Relaxed structures from a DFT study of these cases:
- bulk polar (Pca21) Hf0.5Zr0.5O2; ordered alloy, stress-free
- bulk AlB2-type ZrB2; stress-free
- a shorted capacitor of polar (Pca21) Hf0.5Zr0.5O2 (001) between B-ended ZrB2(0001) electrodes; 8 cation planes thick, ordered alloy, AlB2-type ZrB2 strained to fit the film, abrupt single-domain model

They can include metastable forms, forms that only their symmetry keeps from distorting, and reference structures, such as a clean host or a free molecule. Many lattices were held, and may come from another functional. Learned potentials proposed many of the starting structures, and made any amorphous part.

A periodic stack of film and electrode (80 B, 24 Hf, 96 O and 54 Zr atoms), relaxed in r2SCAN+rVV10 with its third lattice vector free:
254
Lattice="5.2453 0 0 0.0046 15.1053 0 0.9464 -0.961 33.008" pbc="T T T"
Hf 5.071 4.971 0.001
Zr 2.378 7.595 0.057
Hf 5.005 10.035 0.256
O 0.853 1.596 0.728
O 3.396 6.02 0.725
O 0.672 6.65 0.697
O 3.531 1.04 0.794
O 3.311 11.045 0.812
O 0.846 11.644 0.806
O 1.382 4.028 1.041
O 4.094 13.657 1.122
O 1.446 14.13 1.145
O 4.036 3.566 1.169
O 3.965 8.575 1.275
O 1.359 9.012 1.282
Zr 2.827 -0.033 2.511
Hf 0.162 2.601 2.479
Zr 2.779 4.95 2.49
Hf 0.191 12.699 2.506
Hf 0.135 7.638 2.576
Zr 2.74 10.014 2.601
O 4.588 0.929 3.235
O 1.937 1.648 3.182
O 4.536 5.927 3.197
O 1.916 6.671 3.162
O 4.583 10.97 3.181
O 1.918 11.725 3.257
O 3.85 3.575 3.725
O 1.199 3.989 3.689
O 3.873 13.655 3.725
O 1.232 14.081 3.734
O 3.848 8.619 3.797
O 1.198 9.01 3.8
Hf 5.086 -0.087 5.047
Zr 2.452 2.603 5.042
Hf 5.064 4.936 5.033
Zr 2.438 7.626 5.083
Hf 5.068 9.986 5.078
Zr 2.455 12.693 5.066
O 3.307 0.873 5.68
O 0.683 1.625 5.712
O 3.293 5.889 5.662
O 0.649 6.671 5.682
O 3.298 10.946 5.685
O 0.673 11.707 5.727
O 4.016 3.559 6.273
O 1.371 3.995 6.264
O 4.01 8.603 6.319
O 1.362 9.028 6.311
O 4.026 13.644 6.289
O 1.377 14.067 6.292
Zr 2.794 -0.067 7.574
Hf 5.417 2.631 7.561
Zr 2.796 4.968 7.579
Hf 5.417 7.65 7.593
Zr 2.791 9.977 7.598
Hf 5.416 12.686 7.574
O 1.974 6.729 8.138
O 4.575 0.899 8.224
O 1.948 1.667 8.187
O 4.599 5.897 8.164
O 4.574 10.965 8.224
O 1.948 11.737 8.204
O 3.888 3.562 8.805
O 1.231 4.004 8.813
O 3.879 8.6 8.846
O 1.244 9.043 8.836
O 3.875 13.649 8.824
O 1.231 14.071 8.823
Hf 5.069 -0.087 10.084
Zr 2.454 2.632 10.08
Hf 5.061 4.964 10.094
Zr 2.434 7.627 10.139
Hf 5.07 9.962 10.099
Zr 2.448 12.677 10.093
O 3.225 5.819 10.55
O 0.595 6.754 10.583
O 3.293 0.869 10.725
O 0.671 1.641 10.712
O 3.289 10.935 10.706
O 0.657 11.72 10.743
O 3.972 3.542 11.335
O 1.362 4 11.343
O 4.007 8.602 11.374
O 1.318 9.069 11.362
O 4.012 13.641 11.361
O 1.372 14.071 11.355
Hf 5.414 2.639 12.548
Zr 2.802 -0.068 12.607
Zr 2.815 5.01 12.603
Hf 5.441 7.624 12.632
Zr 2.792 9.966 12.593
Hf 5.421 12.681 12.597
O 4.722 5.739 12.842
O 2.118 6.901 12.801
O 4.641 0.856 13.212
O 1.945 1.675 13.235
O 4.575 10.96 13.247
O 1.976 11.763 13.212
O 3.969 3.48 13.884
O 1.218 3.996 13.863
O 3.881 8.61 13.888
O 1.312 9.125 13.906
O 3.902 13.634 13.912
O 1.268 14.073 13.888
O 3.057 5.638 14.89
O 0.464 6.932 14.853
Hf 5.015 5.047 15.014
Zr 2.406 7.574 15.031
Hf 5.097 -0.061 15.058
Zr 2.403 2.747 15.056
Hf 5.026 9.928 15.094
Zr 2.446 12.601 15.09
O 3.373 0.948 15.541
O 0.582 11.732 15.661
O 3.276 10.91 15.75
O 0.895 1.496 15.957
O 1.278 14.019 16.434
O 3.82 3.468 16.51
O 1.264 4.016 16.461
O 3.939 8.593 16.482
O 1.174 9.128 16.511
O 3.891 13.722 16.478
O 4.634 5.845 16.99
O 1.998 6.795 17.021
Zr 2.613 0.199 17.268
Zr 2.801 5.063 17.547
Hf 5.346 12.679 17.485
Hf 5.421 7.567 17.557
Hf 5.32 2.815 17.707
Zr 2.704 9.842 17.665
O 4.481 0.94 17.982
O 1.899 11.745 17.951
O 4.398 11 18.307
O 1.782 1.764 18.382
B 4.623 1.082 19.519
B 2.009 11.657 19.488
B 2.116 2.66 19.609
B 1.161 4.158 19.628
B 3.789 8.571 19.616
B 4.739 10.072 19.555
B 3.844 11.697 19.628
B 2.06 -0.484 19.737
B 1.214 1.044 19.675
B 4.647 4.168 19.674
B 2.02 8.553 19.684
B 3.743 -0.478 19.776
B 3.822 2.683 19.812
B 2.045 5.628 19.812
B 3.764 5.635 19.803
B 1.141 7.092 19.801
B 4.669 7.097 19.803
B 1.193 10.044 19.801
B 1.131 13.216 19.798
B 4.677 13.22 19.775
Zr 2.939 10.142 21.433
Zr 5.525 -0.407 21.503
Zr 2.93 1.094 21.482
Zr 5.562 2.598 21.472
Zr 5.537 5.59 21.539
Zr 2.915 7.134 21.538
Zr 5.558 11.64 21.464
Zr 2.905 13.143 21.502
Zr 2.923 4.118 21.562
Zr 5.539 8.61 21.554
B 2.043 -0.429 23.312
B 3.789 -0.425 23.314
B 1.173 1.085 23.317
B 4.668 1.087 23.314
B 2.049 2.586 23.33
B 3.799 2.59 23.339
B 1.173 4.092 23.345
B 4.671 4.09 23.339
B 3.793 5.606 23.344
B 1.172 7.119 23.345
B 4.666 7.12 23.349
B 2.05 8.639 23.326
B 3.795 8.637 23.332
B 1.179 10.144 23.32
B 4.674 10.145 23.316
B 2.049 11.648 23.301
B 3.799 11.651 23.302
B 1.171 13.166 23.308
B 4.67 13.166 23.305
B 2.043 5.605 23.353
Zr 5.537 -0.422 25.12
Zr 2.92 1.083 25.146
Zr 2.923 7.119 25.139
Zr 5.545 8.629 25.135
Zr 2.924 10.149 25.13
Zr 5.549 11.663 25.124
Zr 2.921 13.173 25.118
Zr 5.543 2.586 25.154
Zr 2.921 4.092 25.158
Zr 5.545 5.598 25.15
B 2.037 -0.417 26.945
B 1.175 7.108 26.946
B 2.052 8.629 26.929
B 3.797 8.633 26.929
B 4.667 10.15 26.929
B 1.18 10.15 26.926
B 2.053 11.664 26.929
B 3.797 11.664 26.92
B 1.171 13.182 26.936
B 4.667 13.18 26.931
B 3.787 -0.416 26.952
B 1.164 1.082 26.975
B 4.661 1.083 26.964
B 2.044 2.585 26.972
B 3.793 2.585 26.975
B 1.174 4.096 26.979
B 4.674 4.095 26.979
B 2.048 5.6 26.967
B 3.802 5.6 26.958
B 4.675 7.109 26.951
Zr 2.934 7.115 28.737
Zr 5.557 8.628 28.692
Zr 2.923 10.149 28.742
Zr 5.541 11.668 28.696
Zr 2.914 13.187 28.734
Zr 5.53 -0.414 28.784
Zr 2.901 1.075 28.801
Zr 5.541 2.58 28.81
Zr 2.914 4.089 28.794
Zr 5.553 5.604 28.812
B 3.79 11.647 30.373
B 2.066 8.63 30.514
B 3.821 8.653 30.509
B 1.193 10.164 30.482
B 4.673 10.17 30.457
B 2.011 -0.397 30.614
B 4.668 1.038 30.636
B 1.22 4.098 30.607
B 2.097 5.575 30.571
B 3.765 5.636 30.562
B 1.199 7.085 30.589
B 4.684 7.113 30.607
B 2.119 11.669 30.588
B 4.682 13.054 30.567
B 1.223 13.189 30.57
B 1.132 1.085 30.685
B 3.774 2.549 30.658
B 1.996 2.582 30.68
B 4.693 4.167 30.706
B 3.731 -0.423 30.802
O 5.533 10.247 31.651
O 1.698 7.875 31.796
O 4.302 8.041 31.796
O 1.613 12.375 31.843
O 4.245 3.353 31.886
O 4.28 13.679 31.863
Zr 3.456 1.577 32.885
Hf 6.102 -0.94 32.954
Zr 3.458 11.774 32.968
